Relaxed crystal structures

Y2NiZnSi2 (Pmm2), relaxed in r2SCAN:
{"group": "Pmm2", "cell": {"a": 4.075, "b": 4, "c": 6.975}, "sites": [["Y", "1a", 0, 0, 0], ["Y", "1b", 0, 0.5, 0.4826], ["Ni", "1c", 0.5, 0, 0.3195], ["Zn", "1d", 0.5, 0.5, 0.8249], ["Si", "1c", 0.5, 0, 0.6428], ["Si", "1d", 0.5, 0.5, 0.1662]]}

Y2Ni2Al (Immm), relaxed in r2SCAN:
{"group": "Immm", "cell": {"a": 8.323, "b": 5.377, "c": 4.175}, "sites": [["Y", "4f", 0.2024, 0.5, 0], ["Ni", "4h", 0, 0.2664, 0.5], ["Al", "2a", 0, 0, 0]]}

YNi2P2 (I4/mmm), relaxed in r2SCAN:
{"group": "I4/mmm", "cell": {"a": 3.864, "c": 9.327}, "sites": [["Y", "2a", 0, 0, 0], ["Ni", "4d", 0, 0.5, 0.25], ["P", "4e", 0, 0, 0.3757]]}

Y2NiPt (Amm2), relaxed in r2SCAN:
{"group": "Amm2", "cell": {"a": 4.254, "b": 3.846, "c": 10.377}, "sites": [["Y", "2a", 0, 0, 0.138], ["Y", "2b", 0.5, 0, 0.8567], ["Ni", "2a", 0, 0, 0.4195], ["Pt", "2b", 0.5, 0, 0.5727]]}

Y2NiAl (Amm2), relaxed in r2SCAN:
{"group": "Amm2", "cell": {"a": 4.369, "b": 3.778, "c": 11.046}, "sites": [["Y", "2a", 0, 0, 0.138], ["Y", "2b", 0.5, 0, 0.8545], ["Ni", "2a", 0, 0, 0.443], ["Al", "2b", 0.5, 0, 0.564]]}

Y2Ni2Ge (Immm), relaxed in r2SCAN:
{"group": "Immm", "cell": {"a": 8.381, "b": 5.249, "c": 4.124}, "sites": [["Y", "4f", 0.1973, 0.5, 0], ["Ni", "4h", 0, 0.2617, 0.5], ["Ge", "2a", 0, 0, 0]]}

Y2NiIr (Amm2), relaxed in r2SCAN:
{"group": "Amm2", "cell": {"a": 4.047, "b": 3.926, "c": 10.492}, "sites": [["Y", "2a", 0, 0, 0.138], ["Y", "2b", 0.5, 0, 0.8515], ["Ni", "2a", 0, 0, 0.4222], ["Ir", "2b", 0.5, 0, 0.5663]]}

LuYNi2 (Pmc21), relaxed in r2SCAN:
{"group": "Pmc2_1", "cell": {"a": 4.041, "b": 5.406, "c": 7.05}, "sites": [["Y", "2a", 0, 0.8818, 0.18], ["Lu", "2b", 0.5, 0.6179, 0.8202], ["Ni", "2a", 0, 0.3801, 0.0373], ["Ni", "2b", 0.5, 0.1373, 0.9667]]}
